Relaxed structures: amorphous SiO2/HfO2 with an oxide layer of 50% B and 50% Sn

Each slab has the added oxide between SiO2 below and HfO2 above. Learned potentials melted, quenched and relaxed it. DFT then relaxed only its middle, for up to 12 steps.

A slab (B4Hf24O110Si24Sn4), relaxed in r2SCAN:
166
Lattice="10.5 0 0 0 10.5 0 0 0 29" pbc="T T F"
O 7.008 1.477 5.263
O 7.602 4.289 5.296
O 7.91 9.407 5.349
O 3.692 1.853 5.464
O 8.846 6.849 5.522
O 3.615 4.779 5.564
O 2.352 7.379 5.639
O 5.194 10.15 5.667
O 0.074 8.82 5.872
Si 6.789 10.482 5.908
Si 7.038 2.917 6.033
O 2.514 9.981 5.965
Si 9.007 8.393 6.074
Si 3.836 0.393 6.217
Si 3.943 3.288 6.218
Si 7.943 5.652 6.169
Si 2.973 6.073 6.386
Si 1.629 8.667 6.36
O 6.534 6.389 6.481
O 5.534 3.272 6.574
O 1.665 5.462 7.138
O 8.116 2.613 7.199
O 2.869 3.189 7.448
O 4.109 6.675 7.392
O 8.678 5.124 7.533
O 6.96 10.434 7.529
O 8.649 8.45 7.673
O 3.984 0.674 7.823
O 0.127 3.354 7.751
Si 5.672 6.67 7.812
Si 1.584 4.051 7.916
Si 9.042 3.619 8.047
O 1.655 8.47 7.986
Si 7.398 9.168 8.449
O 6.181 8.06 8.508
O 5.913 5.393 8.78
O 1.77 10.473 9.247
Si 3.36 0.355 9.265
O 1.582 4.452 9.489
Si 2.287 8.656 9.499
O 8.762 3.367 9.616
O 3.802 9.348 9.706
O 2.802 7.056 9.773
O 7.77 9.791 9.877
O 3.696 1.519 10.287
Si 5.846 4.901 10.313
O 5.553 3.314 10.4
O 1.342 8.645 10.831
Si 0.894 4.925 10.881
O 10.495 6.318 10.926
O 9.416 1.144 10.955
Si 9.249 2.775 11.056
O 4.618 5.591 11.096
O 7.127 5.279 11.221
Si 3.259 6.433 11.165
Si 8.669 10.186 11.167
Si 4.662 2.296 11.297
O 0.095 3.624 11.437
O 9.486 8.831 11.492
Si 0.217 7.802 11.633
O 2.186 5.35 11.774
O 5.659 1.274 12.025
O 8.169 3.144 12.215
O 3.535 7.552 12.312
O 3.686 2.972 12.399
O 7.796 10.371 12.494
Si 7.438 4.544 12.653
Si 6.499 0.505 13.151
O 0.723 7.628 13.164
O 6.07 4.254 13.5
O 8.38 5.486 13.553
B 3.478 7.262 13.635
Sn 4.124 4.333 13.698
O 5.575 9.803 13.703
O 3.297 6.008 14.141
O 6.941 1.482 14.352
O 3.676 8.273 14.546
O 8.803 8.325 14.81
Si 5.228 8.69 14.828
O 6.132 7.378 14.88
Sn 0.215 7.934 15.032
Sn 7.972 6.608 15.105
O 3.502 3.409 15.378
B 6.761 2.223 15.47
Sn 3.926 0.81 15.938
O 7.696 3.109 15.891
O 10.307 6.22 15.973
O 0.807 9.431 16.081
O 5.603 2.047 16.219
O 5.171 9.594 16.192
B 3.953 4.048 16.532
O 4.588 5.222 16.493
O 7.463 5.466 16.603
B 7.747 4.072 16.927
O 9.001 3.923 17.738
O 3.812 3.405 17.761
O 6.831 7.75 17.845
O 1.53 0.802 17.894
O 1.198 4.125 17.944
O 1.551 7.557 17.888
O 4.163 0.595 17.968
O 9.528 0.635 18.005
O 6.6 3.941 17.98
Hf 5.683 6.057 18.023
O 9.543 7.77 17.985
O 6.72 0.562 18.097
Hf 0.286 6.006 18.064
O 4.34 7.643 18.051
Hf 0.377 9.441 18.082
Hf 0.261 2.344 18.327
Hf 5.598 9.327 18.331
Hf 5.596 2.212 18.43
Hf 2.899 7.58 19.432
Hf 8.195 0.547 19.519
Hf 2.829 0.642 19.532
Hf 2.781 4.125 19.475
Hf 8.209 7.645 19.465
Hf 8.073 4.118 19.578
O 7.041 5.894 19.607
O 1.797 9.378 19.591
O 4.337 5.642 19.694
O 1.769 5.865 19.687
O 1.704 2.386 19.812
O 9.573 5.785 19.803
O 7.049 9.305 19.817
O 7.048 2.334 19.862
O 9.565 2.428 19.944
O 4.313 9.422 19.948
O 9.592 9.385 19.944
O 4.286 2.309 19.979
O 3.188 0.603 21.606
O 8.437 0.586 21.605
O 3.188 4.097 21.599
O 8.438 4.087 21.6
O 3.187 7.605 21.602
O 8.437 7.589 21.603
O 0.467 0.596 21.801
O 5.717 0.594 21.798
O 0.467 4.093 21.801
O 5.717 4.094 21.795
O 0.465 7.598 21.802
O 5.717 7.597 21.797
Hf 4.601 2.344 22.084
Hf 9.853 2.343 22.087
Hf 4.605 5.846 22.081
Hf 9.855 5.843 22.086
Hf 4.6 9.346 22.088
Hf 9.851 9.346 22.09
Hf 1.937 0.599 23.192
Hf 7.186 0.589 23.189
Hf 1.942 4.096 23.187
Hf 7.19 4.089 23.185
Hf 1.939 7.599 23.189
Hf 7.188 7.589 23.188
O 0.792 2.348 23.617
O 6.041 2.342 23.612
O 8.482 2.337 23.558
O 3.235 2.352 23.561
O 0.797 5.848 23.612
O 3.238 5.849 23.553
O 6.044 5.842 23.609
O 8.487 5.833 23.558
O 6.04 9.342 23.616
O 8.482 9.334 23.564
O 0.79 9.351 23.618
O 3.233 9.35 23.562

A slab (B4Hf24O110Si24Sn4), relaxed in r2SCAN:
166
Lattice="10.5 0 0 0 10.5 0 0 0 29" pbc="T T F"
O 0.666 5.363 5.17
O 9.705 2.914 5.252
O 2.442 7.147 5.54
O 4.953 0.424 5.611
O 10.183 0.298 5.679
O 7.594 1.298 5.69
O 0.193 8.203 5.777
O 2.316 9.972 5.777
Si 9.18 1.547 6.029
Si 10.303 4.247 5.986
O 4.221 5.457 6.019
Si 0.956 6.766 5.994
O 5.508 2.968 6.146
O 4.506 8.368 6.239
Si 0.749 9.684 6.242
Si 6.073 1.426 6.293
O 6.653 5.391 6.284
Si 3.874 9.891 6.314
O 9.153 5.271 6.445
Si 3.725 6.947 6.476
Si 5.353 4.503 6.663
O 0.578 3.699 7.307
Si 7.882 5.614 7.289
O 9.308 1.839 7.627
O 0.909 6.389 7.593
O 6.154 0.969 7.859
O 7.91 7.113 7.94
O 0.769 9.697 7.876
O 3.804 10.355 7.878
O 3.369 6.848 8.072
O 5.13 4.514 8.284
Si 10.492 2.656 8.403
O 7.689 4.542 8.51
Si 4.909 0.551 8.828
O 1.204 1.643 8.78
Si 2.011 6.292 8.778
Si 0.763 0.12 9.194
Si 6.327 4.701 9.41
O 4.383 1.886 9.57
Si 7.756 7.273 9.559
O 9.9 3.336 9.714
O 2.094 4.99 9.742
O 9.755 0.163 9.822
O 1.714 7.493 9.802
O 7.219 8.736 9.841
O 6.609 6.192 10.042
O 5.114 10.031 10.028
O 9.174 7.282 10.378
O 1.708 10.03 10.36
O 6.018 3.655 10.587
Si 4.762 2.665 10.936
Si 6.424 9.672 10.852
Si 1.88 8.536 10.98
O 7.361 0.487 11.057
Si 8.978 0.395 11.225
Si 9.932 3.313 11.325
Si 2.269 4.539 11.321
O 3.475 3.491 11.395
O 3.289 8.561 11.735
O 9.54 1.802 11.849
O 0.914 3.766 11.802
O 8.864 4.439 11.77
Si 9.61 7.963 11.816
O 0.703 8.117 12.01
O 9.103 9.499 12.075
O 5.152 1.676 12.151
O 5.899 8.919 12.195
O 2.623 5.745 12.334
Si 4.431 8.591 12.845
O 8.987 6.939 12.894
Si 8.419 5.405 12.99
O 6.816 5.421 13.096
O 4.359 7.099 13.535
B 3.176 6.021 13.609
Sn 5.174 0.931 13.924
O 4.185 9.748 13.955
O 4.013 4.903 14.201
O 7.07 0.547 14.325
O 9.113 4.825 14.322
Sn 5.769 5.997 14.644
O 2.242 6.509 14.586
O 6.733 7.691 14.987
O 4.187 2.026 15.176
B 7.346 0.098 15.568
O 9.266 2.173 15.642
O 6.428 4.046 15.643
O 10.084 7.4 15.719
Hf 4.149 3.809 15.906
O 8.6 10.004 15.901
Sn 8.519 3.979 15.951
Hf 1.157 6.414 16.129
Hf 8.235 7.811 16.149
O 6.386 0.107 16.542
O 2.263 4.369 16.542
O 10.495 4.625 16.551
O 4.963 5.75 16.61
Sn 10.001 0.804 16.772
O 1.166 10.32 16.758
B 1.054 3.818 16.887
O 7.874 5.883 16.857
O 0.935 2.636 17.56
O 1.582 7.689 17.74
O 7.795 3.328 17.835
O 4.775 3.388 17.863
Hf 6.325 4.842 17.86
O 4.309 8.533 18.014
O 7.537 8.502 17.955
Hf 2.458 9.701 18.16
Hf 5.853 9.834 18.268
O 4.047 0.544 18.441
O 9.419 1.155 18.706
O 0.327 5.32 19.101
O 6.024 6.236 19.267
O 1.492 0.392 19.399
O 6.375 0.944 19.398
O 8.479 5.488 19.43
Hf 0.951 2.176 19.544
Hf 4.558 2.236 19.467
Hf 7.888 2.232 19.487
B 9.637 4.827 19.458
Hf 1.148 7.067 19.63
Hf 4.336 7.264 19.617
Hf 7.854 7.408 19.614
O 2.862 6.034 19.736
O 2.72 3.001 20.006
O 9.657 3.498 20.031
O 9.728 8.106 19.979
O 2.632 8.623 20.045
O 6.207 3.434 20.05
O 6.142 8.672 20.099
O 0.928 2.144 21.729
O 4.431 2.142 21.725
O 7.93 2.146 21.724
O 0.937 7.395 21.711
O 4.431 7.393 21.722
O 7.93 7.396 21.715
O 0.936 4.67 21.914
O 4.434 4.67 21.915
O 7.934 4.673 21.912
O 0.935 9.925 21.908
O 4.436 9.921 21.921
O 7.933 9.923 21.915
Hf 2.685 3.554 22.208
Hf 6.184 3.556 22.203
Hf 9.683 3.558 22.209
Hf 2.683 8.807 22.2
Hf 6.184 8.808 22.205
Hf 9.684 8.81 22.194
Hf 0.933 0.889 23.309
Hf 4.435 0.893 23.31
Hf 7.934 0.894 23.308
Hf 0.937 6.147 23.297
Hf 4.435 6.14 23.305
Hf 7.935 6.146 23.3
O 2.683 2.186 23.684
O 6.182 2.187 23.679
O 9.677 2.19 23.686
O 2.686 4.996 23.73
O 6.185 4.994 23.728
O 9.686 5.001 23.728
O 2.678 7.439 23.675
O 6.187 7.436 23.677
O 9.685 7.441 23.665
O 2.68 10.244 23.729
O 6.187 10.244 23.736
O 9.686 10.246 23.726

A slab (B4Hf24O110Si24Sn4), relaxed in r2SCAN:
166
Lattice="10.5 0 0 0 10.5 0 0 0 29" pbc="T T F"
O 9.567 7.525 5.083
O 6.724 8.22 5.062
O 1.742 6.793 5.539
O 4.538 7.1 5.583
Si 8.147 7.855 5.851
Si 5.357 8.448 6
Si 0.199 6.823 6.061
O 7.968 3.675 6.232
O 10.166 5.298 6.311
Si 3.17 6.574 6.311
O 4.016 9.436 6.342
O 6.979 1.038 6.524
O 5.403 3.307 6.512
O 3.407 5.007 6.563
O 8.493 9.266 6.633
O 7.877 6.436 6.696
Si 6.842 2.643 6.86
Si 8.683 5.002 6.917
Si 7.304 10.127 7.345
O 6.141 8.973 7.357
Si 4.506 4.257 7.479
O 0.11 7.643 7.463
O 3.148 7.397 7.716
Si 3.329 9.028 7.791
O 1.824 9.548 8.04
O 5.345 5.358 8.392
O 6.963 2.756 8.47
O 3.683 3.305 8.49
O 8.854 4.557 8.491
Si 0.592 8.653 8.627
O 7.638 0.006 8.871
O 9.391 1.949 9.117
O 4.172 9.455 9.107
O 10.077 9.801 9.111
Si 8.356 3.2 9.22
Si 9.042 0.405 9.587
O 1.742 5.037 9.667
O 1.243 7.716 9.789
Si 2.971 3.939 9.874
Si 5.279 5.817 9.938
O 5.085 7.369 10.063
O 9.713 6.237 10.218
Si 0.868 6.238 10.328
Si 4.594 8.828 10.531
O 4.135 4.847 10.625
O 6.718 5.575 10.594
O 8.185 3.449 10.816
O 2.417 2.785 10.858
O 9.011 0.224 11.181
O 5.811 9.729 11.175
Si 7.473 4.647 11.626
O 3.462 8.658 11.652
Si 9.609 6.584 11.831
O 0.743 6.251 12.003
O 9.269 8.129 12.1
Si 2.252 2.472 12.46
O 6.272 3.886 12.505
O 8.523 5.545 12.488
Si 9.106 9.713 12.457
O 6.146 1.478 12.551
Si 6.216 10.334 12.617
O 2.672 0.959 12.844
O 4.908 6.583 12.889
O 0.751 2.74 13.007
B 6.566 2.619 13.125
O 7.663 9.886 13.144
O 3.372 3.341 13.229
Sn 3.882 8.144 13.539
O 10.246 10.184 13.463
Sn 4.397 4.871 13.59
O 5.261 9.668 13.747
O 7.229 2.754 14.282
B 0.183 2.876 14.291
O 2.443 9.233 14.251
Si 2.664 0.332 14.357
O 9.784 1.921 14.77
Si 10.367 0.384 14.944
O 0.499 3.968 15.019
O 3.2 5.739 14.988
O 1.41 0.846 15.213
O 3.94 0.824 15.249
O 5.558 4.616 15.2
Si 6.947 3.762 15.544
O 4.403 8.028 15.587
O 8.053 4.939 15.858
O 9.975 9.778 16.031
Sn 5.075 9.913 15.951
Hf 1.483 5.272 16.136
O 0.463 6.916 16.083
O 6.618 6.792 16.425
B 7.792 6.111 16.523
Hf 4.611 6.158 16.561
O 6.799 9.68 16.711
O 6.716 2.787 16.754
O 3.028 3.544 16.765
Hf 10.349 8.299 17.355
O 8.623 6.744 17.453
B 2.667 2.687 17.613
O 2.754 6.444 17.593
O 0.905 4.541 17.931
O 4.341 10.01 17.88
O 9.175 1.437 17.979
O 5.269 4.91 18.023
Hf 7.038 8.247 18.121
O 1.475 9.312 18.154
O 1.839 1.945 18.303
O 5.004 7.495 18.265
O 8.789 9.145 18.397
Hf 10.15 3.042 18.616
O 8.453 4.146 18.569
Sn 3.218 8.432 18.552
Hf 6.35 3.193 18.655
O 4.607 2.16 18.834
O 0.029 6.932 19.192
Hf 8.637 0.358 19.544
Hf 5.131 0.466 19.639
Hf 1.678 5.669 19.607
Hf 8.815 5.837 19.597
Hf 1.344 0.375 19.742
O 6.945 1.561 19.696
O 7.045 6.835 19.651
Hf 5.032 5.918 19.774
O 6.692 9.581 19.855
O 10.38 1.753 20.128
O 3.34 4.586 20.123
O 3.147 7.143 20.06
O 3.258 9.971 20.139
O 6.507 4.432 20.244
O 10.413 4.501 20.211
O 10.349 9.727 20.219
O 1.548 0.396 21.808
O 5.059 0.397 21.805
O 8.553 0.403 21.805
O 1.556 5.646 21.8
O 5.051 5.648 21.803
O 8.552 5.651 21.8
O 1.553 3.116 21.996
O 5.052 3.119 21.993
O 8.553 3.123 22
O 1.551 8.368 21.998
O 5.052 8.37 22.002
O 8.551 8.373 21.997
Hf 3.303 4.234 22.284
Hf 6.801 4.237 22.283
Hf 10.304 4.235 22.283
Hf 3.301 9.483 22.288
Hf 6.802 9.489 22.29
Hf 10.301 9.488 22.289
Hf 1.552 1.649 23.391
Hf 5.053 1.651 23.387
Hf 8.552 1.65 23.392
Hf 1.551 6.896 23.386
Hf 5.051 6.897 23.389
Hf 8.551 6.901 23.385
O 3.304 0.354 23.758
O 6.806 0.356 23.765
O 10.299 0.355 23.766
O 3.303 2.796 23.814
O 6.8 2.799 23.812
O 10.303 2.798 23.815
O 3.302 5.602 23.758
O 6.801 5.605 23.757
O 10.304 5.604 23.755
O 3.299 8.044 23.817
O 6.802 8.047 23.815
O 10.3 8.046 23.813

A slab (B4Hf24O110Si24Sn4), relaxed in r2SCAN:
166
Lattice="10.5 0 0 0 10.5 0 0 0 29" pbc="T T F"
O 8.241 4.316 5.276
O 5.349 4.508 5.409
O 0.232 5.026 5.395
O 10.277 2.437 5.798
O 2.716 5.594 5.809
O 0.695 7.567 5.866
Si 9.689 3.949 5.982
O 0.072 10.287 6.044
Si 6.854 4.629 6.091
O 8.18 1.117 6.238
Si 1.188 6.043 6.213
O 2.595 9.152 6.225
Si 3.985 4.705 6.334
O 5.634 1.477 6.458
Si 0.996 9.025 6.532
Si 9.772 1.103 6.596
O 3.477 3.138 6.573
O 6.851 6.189 6.601
O 5.046 8.304 7.037
Si 7.044 1.832 7.153
O 6.988 3.467 7.242
Si 4.295 1.884 7.27
Si 3.743 9.258 7.374
Si 5.669 6.847 7.54
O 3.729 0.395 7.587
O 9.613 4.097 7.609
O 4.532 5.652 7.585
O 0.929 5.877 7.824
O 0.747 9.041 8.143
O 9.845 1.242 8.247
O 7.288 1.22 8.649
Si 10.188 5.199 8.647
O 4.702 2.615 8.654
O 3.22 8.6 8.767
O 8.946 6.193 8.932
O 6.398 7.083 8.965
Si 8.718 1.431 9.41
Si 1.749 8.872 9.447
Si 7.76 6.872 9.795
O 0.349 4.469 9.89
Si 4.166 2.839 10.136
O 2.891 3.825 10.089
O 8.314 8.323 10.167
O 8.709 2.793 10.31
O 1.945 10.195 10.396
O 8.983 0.265 10.452
O 1.2 7.774 10.519
O 3.823 1.446 10.85
Si 1.485 3.863 10.864
O 5.336 3.521 10.979
O 7.361 6.076 11.161
Si 8.669 9.439 11.248
O 1.131 2.388 11.394
Si 3.041 0.209 11.476
O 4.169 9.578 11.769
Si 8.795 3.087 11.919
O 5.349 7.551 11.969
O 1.486 4.91 12.117
Si 0.673 7.958 12.087
O 9.974 9.065 12.094
O 7.339 9.633 12.173
O 9.679 4.376 12.325
B 0.182 5.297 12.356
B 4.996 8.761 12.391
Si 5.808 3.664 12.495
Si 6.445 6.431 12.454
O 10.387 6.602 12.533
O 7.364 3.388 12.557
O 9.26 1.801 12.764
O 2.407 0.565 12.95
O 5.553 5.188 12.962
O 1.812 8.383 13.114
Sn 0.646 1.661 13.181
O 5.116 2.648 13.532
B 7.063 9.498 13.49
O 7.322 6.987 13.677
O 5.637 9.185 13.68
O 0.24 0.034 14.297
O 7.81 9.655 14.529
O 0.942 2.825 14.741
Sn 2.075 9.673 14.66
B 5.08 8.681 14.961
Si 4.921 2.693 15.139
O 3.775 8.751 15.069
O 8.523 4.785 15.259
O 3.43 3.231 15.383
Sn 7.739 6.581 15.563
Hf 9.393 9.985 15.673
O 5.302 1.254 15.767
O 8.61 1.293 15.801
Si 2.083 2.413 15.822
O 2.396 0.831 15.851
O 5.985 3.771 15.866
O 5.91 8.107 15.875
Sn 7.993 3.075 16.039
O 9.07 7.907 16.047
O 0.973 8.823 16.09
O 1.659 3.033 17.301
O 6.886 6.159 17.384
O 9.329 3.287 17.555
O 1.565 6.149 17.591
Hf 0.222 7.832 17.621
Hf 5.344 0.933 17.729
O 4.205 9.674 17.723
O 9.669 9.704 17.734
O 9.565 6.098 17.763
O 4.393 6.251 17.787
O 6.88 2.404 17.922
O 4.317 2.792 17.853
Hf 0.407 4.535 18.032
Hf 5.505 4.488 18.02
Hf 5.525 8.05 17.981
O 6.757 10.031 18.077
O 1.755 8.189 19.027
O 1.845 0.972 19.212
Hf 2.851 2.684 19.223
Hf 8.19 6.227 19.214
Hf 2.905 6.291 19.172
Hf 8.372 9.647 19.214
Hf 8.325 2.845 19.26
O 7.026 7.886 19.314
Hf 2.903 9.824 19.28
O 7.003 4.531 19.38
O 1.768 4.449 19.504
O 9.546 7.925 19.647
O 4.398 0.985 19.683
O 9.061 1.019 19.71
O 9.591 4.474 19.743
O 4.283 4.561 19.687
O 4.26 7.978 19.697
O 3.105 2.75 21.356
O 8.355 2.743 21.357
O 3.104 6.245 21.356
O 8.354 6.247 21.356
O 3.103 9.743 21.355
O 8.353 9.746 21.357
O 0.385 2.744 21.552
O 5.633 2.745 21.554
O 0.383 6.24 21.553
O 5.633 6.246 21.551
O 0.38 9.743 21.553
O 5.634 9.745 21.553
Hf 4.521 0.994 21.837
Hf 9.77 0.995 21.839
Hf 4.519 4.495 21.839
Hf 9.769 4.492 21.84
Hf 4.519 7.996 21.838
Hf 9.768 7.992 21.838
Hf 1.857 2.744 22.942
Hf 7.107 2.744 22.943
Hf 1.857 6.242 22.943
Hf 7.105 6.245 22.942
Hf 1.855 9.742 22.94
Hf 7.107 9.745 22.944
O 3.153 0.996 23.308
O 8.404 0.998 23.314
O 3.153 4.497 23.315
O 8.401 4.495 23.311
O 3.154 7.994 23.313
O 8.404 7.995 23.315
O 0.712 0.994 23.366
O 5.961 0.994 23.368
O 0.71 4.492 23.369
O 5.96 4.496 23.366
O 0.712 7.992 23.363
O 5.962 7.997 23.365

A slab (B4Hf24O110Si24Sn4), relaxed in r2SCAN:
166
Lattice="10.5 0 0 0 10.5 0 0 0 29" pbc="T T F"
O 6.974 1.133 5.206
O 1.548 0.157 5.431
O 4.211 0.313 5.387
O 9.504 0.503 5.396
O 8.792 3.213 5.396
Si 8.408 1.641 5.795
O 10.424 8.464 5.924
O 9.564 5.928 6.044
Si 5.689 0.572 6.057
Si 2.854 0.858 6.103
Si 0.152 10.073 6.09
O 3.076 2.492 6.178
Si 8.686 4.574 6.341
O 7.142 5.053 6.323
O 6.045 9.573 6.551
Si 9.586 7.378 6.821
O 4.683 4.481 6.94
O 8.088 7.968 6.921
O 5.433 1.809 7.093
Si 4.251 2.934 7.239
O 8.391 1.663 7.43
Si 5.97 5.375 7.387
O 5.741 6.997 7.466
Si 6.633 8.383 7.464
O 2.651 0.529 7.713
O 0.215 10.229 7.725
O 0.504 2.255 7.768
O 9.149 4.119 7.835
Si 9.465 2.589 8.232
Si 1.196 0.878 8.347
O 10.138 7.206 8.355
O 3.826 2.789 8.779
O 6.43 4.784 8.822
O 6.766 9.087 8.906
O 9.512 2.436 9.854
Si 10.369 7.011 9.906
O 1.14 0.871 9.954
O 4.238 5.042 10.097
Si 3.619 3.547 10.184
Si 5.806 5.372 10.217
O 6 6.957 10.223
O 0.23 5.491 10.348
Si 6.063 8.545 10.264
O 1.014 7.997 10.484
O 8.966 7.377 10.621
O 2.086 3.712 10.653
O 4.655 9.145 10.731
O 9.228 0.103 10.841
Si 10.3 1.318 10.789
O 4.453 2.8 11.317
Si 1.341 4.938 11.396
O 6.317 0.958 11.501
O 7.09 8.824 11.52
O 6.438 4.853 11.627
O 2.341 6.164 11.773
Si 1.618 7.617 11.959
Si 8.359 7.848 12
Si 5.029 1.623 12.221
Si 4.055 9.449 12.228
Sn 7.924 0.202 12.278
O 0.196 1.748 12.292
O 3.849 0.529 12.373
O 2.654 8.731 12.42
O 0.684 4.48 12.797
O 7.957 6.594 12.922
Si 6.628 5.648 13.037
O 0.432 7.457 13.015
O 8.901 8.994 13.011
O 5.391 6.663 13.283
O 5.039 8.986 13.434
O 5.453 2.155 13.667
O 8.388 1.194 13.867
B 5.369 7.808 14.07
Sn 10.333 1.415 14.237
O 6.89 4.685 14.308
Si 0.528 4.218 14.357
O 0.766 10.089 14.527
O 9.525 3.758 14.7
Hf 10.02 8.221 14.652
O 1.331 2.762 14.786
O 4.169 4.476 15.244
Hf 5.601 3.195 15.267
O 1.353 5.14 15.414
O 9.705 6.438 15.439
O 5.675 7.848 15.373
O 8.751 9.408 15.663
B 1.276 9.679 15.797
Sn 8.32 5.026 15.896
O 1.141 8.291 15.936
B 8.575 0.136 16.168
O 9.72 1.04 16.181
Hf 2.689 3.689 16.205
O 4.234 2.173 16.466
O 7.206 3.414 16.542
B 6.337 7.556 16.56
O 1.642 0.054 16.742
O 7.203 6.52 16.675
O 7.477 0.582 16.81
Hf 0.625 6.288 17.206
O 9.637 4.75 17.434
O 6.039 8.453 17.595
O 2.365 4.991 17.718
O 9.779 7.588 17.832
Hf 0.438 1.301 17.899
O 2.08 2.507 17.947
Hf 7.197 2.063 18.112
O 9.164 2.246 18.397
O 5.452 3.283 18.438
O 5.098 6.161 18.377
O 2.371 7.404 18.36
Hf 4.058 1.645 18.487
O 5.891 0.703 18.951
Si 3.71 6.658 19.024
O 3.581 10.24 19.033
O 0.612 0.033 19.282
Hf 5.681 9.217 19.33
O 0.323 5.485 19.424
Hf 9.293 4.025 19.466
Sn 1.969 9.136 19.537
Hf 2.036 4.117 19.6
O 7.833 5.581 19.563
Hf 9.085 7.275 19.557
Hf 5.884 4.76 19.67
O 7.405 3.111 19.998
O 4.066 7.981 20.017
O 7.377 8.281 20.024
O 3.561 2.722 20.072
O 0.445 2.917 20.061
O 3.597 5.417 20.082
O 0.393 8.034 20.171
O 2.118 4.127 21.715
O 5.629 4.125 21.718
O 9.126 4.127 21.718
O 2.121 9.374 21.71
O 5.63 9.375 21.712
O 9.124 9.375 21.711
O 2.12 1.598 21.91
O 5.626 1.597 21.908
O 9.122 1.599 21.913
O 2.124 6.847 21.911
O 5.622 6.845 21.907
O 9.121 6.846 21.911
Hf 0.371 2.714 22.202
Hf 3.873 2.711 22.195
Hf 7.374 2.715 22.2
Hf 0.371 7.961 22.193
Hf 3.874 7.962 22.195
Hf 7.373 7.963 22.193
Hf 2.121 0.123 23.297
Hf 5.624 0.126 23.297
Hf 9.122 0.123 23.299
Hf 2.121 5.375 23.302
Hf 5.622 5.378 23.301
Hf 9.122 5.376 23.304
O 0.371 1.269 23.728
O 3.873 1.271 23.72
O 7.372 1.273 23.727
O 0.374 4.079 23.678
O 3.869 4.08 23.666
O 7.377 4.081 23.677
O 0.371 6.523 23.725
O 3.874 6.523 23.728
O 7.368 6.524 23.725
O 0.375 9.326 23.667
O 3.873 9.33 23.666
O 7.375 9.329 23.668
